Relaxed structures: CuIrGeS4

In CuIrGeS4, every Ge atom was replaced by Si or Sn. Each began in the structure of CuIrGeS4, and the atoms and the lattice relaxed within its symmetry.

CuIrGeS4 (Imma), relaxed in PBEsol (our DFT code):
{"group": "Imma", "cell": {"a": 6.924, "b": 7.087, "c": 9.736}, "sites": [["Cu", "4e", 0, 0.25, 0.3779], ["Ge", "4d", 0.25, 0.25, 0.75], ["Ir", "4a", 0, 0, 0], ["S", "8h", 0, 0.0094, 0.7593], ["S", "8i", 0.2241, 0.25, 0.9936]]}

CuIrGeS4 (Imma), relaxed in SOGGA (VASP):
{"group": "Imma", "cell": {"a": 6.893, "b": 7.068, "c": 9.692}, "sites": [["Cu", "4e", 0, 0.25, 0.3781], ["Ge", "4d", 0.25, 0.25, 0.75], ["Ir", "4a", 0, 0, 0], ["S", "8h", 0, 0.0097, 0.7587], ["S", "8i", 0.2243, 0.25, 0.9934]]}

CuIrGeS4 (Imma), relaxed in r2SCAN+D3(BJ) (our DFT code):
{"group": "Imma", "cell": {"a": 6.945, "b": 7.082, "c": 9.746}, "sites": [["Cu", "4e", 0, 0.25, 0.3789], ["Ge", "4d", 0.25, 0.25, 0.75], ["Ir", "4a", 0, 0, 0], ["S", "8h", 0, 0.0106, 0.7586], ["S", "8i", 0.2254, 0.25, 0.9925]]}

CuIrSiS4 (Imma), relaxed in PBEsol (our DFT code):
{"group": "Imma", "cell": {"a": 6.786, "b": 7.02, "c": 9.578}, "sites": [["Cu", "4e", 0, 0.25, 0.3786], ["Ir", "4a", 0, 0, 0], ["S", "8h", 0, 0.0188, 0.7556], ["S", "8i", 0.2281, 0.25, 0.987], ["Si", "4d", 0.25, 0.25, 0.75]]}

CuIrSiS4 (Imma), relaxed in SOGGA (VASP):
{"group": "Imma", "cell": {"a": 6.755, "b": 7.004, "c": 9.543}, "sites": [["Cu", "4e", 0, 0.25, 0.3783], ["Ir", "4a", 0, 0, 0], ["S", "8h", 0, 0.019, 0.7553], ["S", "8i", 0.2284, 0.25, 0.987], ["Si", "4d", 0.25, 0.25, 0.75]]}

CuIrSiS4 (Imma), relaxed in r2SCAN+D3(BJ) (our DFT code):
{"group": "Imma", "cell": {"a": 6.8, "b": 7.018, "c": 9.599}, "sites": [["Cu", "4e", 0, 0.25, 0.3789], ["Ir", "4a", 0, 0, 0], ["S", "8h", 0, 0.0196, 0.7554], ["S", "8i", 0.2293, 0.25, 0.9862], ["Si", "4d", 0.25, 0.25, 0.75]]}

CuIrSnS4 (Imma), relaxed in PBEsol (our DFT code):
{"group": "Imma", "cell": {"a": 7.121, "b": 7.198, "c": 10.054}, "sites": [["Cu", "4e", 0, 0.25, 0.3768], ["Ir", "4a", 0, 0, 0], ["S", "8h", 0, 0.0034, 0.2349], ["S", "8i", 0.2201, 0.25, 0.0011], ["Sn", "4d", 0.25, 0.25, 0.75]]}

CuIrSnS4 (Imma), relaxed in SOGGA (VASP):
{"group": "Imma", "cell": {"a": 7.091, "b": 7.177, "c": 10.013}, "sites": [["Cu", "4e", 0, 0.25, 0.3775], ["Ir", "4a", 0, 0, 0], ["S", "8h", 0, 0.0036, 0.2353], ["S", "8i", 0.2203, 0.25, 0.0011], ["Sn", "4d", 0.25, 0.25, 0.75]]}

CuIrSnS4 (Imma), relaxed in r2SCAN+D3(BJ) (our DFT code):
{"group": "Imma", "cell": {"a": 7.156, "b": 7.19, "c": 10.061}, "sites": [["Cu", "4e", 0, 0.25, 0.3788], ["Ir", "4a", 0, 0, 0], ["S", "8h", 0, 0.0017, 0.2361], ["S", "8i", 0.2216, 0.25, 0], ["Sn", "4d", 0.25, 0.25, 0.75]]}

CuIrSiS4 (Imma), held on the lattice of CuIrGeS4, relaxed in r2SCAN (our DFT code):
{"group": "Imma", "cell": {"a": 6.983, "b": 7.115, "c": 9.804}, "sites": [["Cu", "4e", 0, 0.25, 0.3813], ["Ir", "4a", 0, 0, 0], ["S", "8h", 0, 0.0205, 0.7575], ["S", "8i", 0.2261, 0.25, 0.9853], ["Si", "4d", 0.25, 0.25, 0.75]]}

CuIrSiS4 (Imma), held on the lattice of CuIrGeS4, relaxed in PBEsol (our DFT code):
{"group": "Imma", "cell": {"a": 6.924, "b": 7.087, "c": 9.735}, "sites": [["Cu", "4e", 0, 0.25, 0.3803], ["Ir", "4a", 0, 0, 0], ["S", "8h", 0, 0.0194, 0.7574], ["S", "8i", 0.2256, 0.25, 0.9864], ["Si", "4d", 0.25, 0.25, 0.75]]}

CuIrSiS4 (Imma), held on the lattice of CuIrGeS4, relaxed in SOGGA (VASP):
{"group": "Imma", "cell": {"a": 6.894, "b": 7.069, "c": 9.692}, "sites": [["Cu", "4e", 0, 0.25, 0.3801], ["Ir", "4a", 0, 0, 0], ["S", "8h", 0, 0.0196, 0.757], ["S", "8i", 0.2259, 0.25, 0.9864], ["Si", "4d", 0.25, 0.25, 0.75]]}

CuIrSiS4 (Imma), held on the lattice of CuIrGeS4, relaxed in r2SCAN+D3(BJ) (our DFT code):
{"group": "Imma", "cell": {"a": 6.944, "b": 7.082, "c": 9.747}, "sites": [["Cu", "4e", 0, 0.25, 0.381], ["Ir", "4a", 0, 0, 0], ["S", "8h", 0, 0.0201, 0.7569], ["S", "8i", 0.2269, 0.25, 0.9855], ["Si", "4d", 0.25, 0.25, 0.75]]}
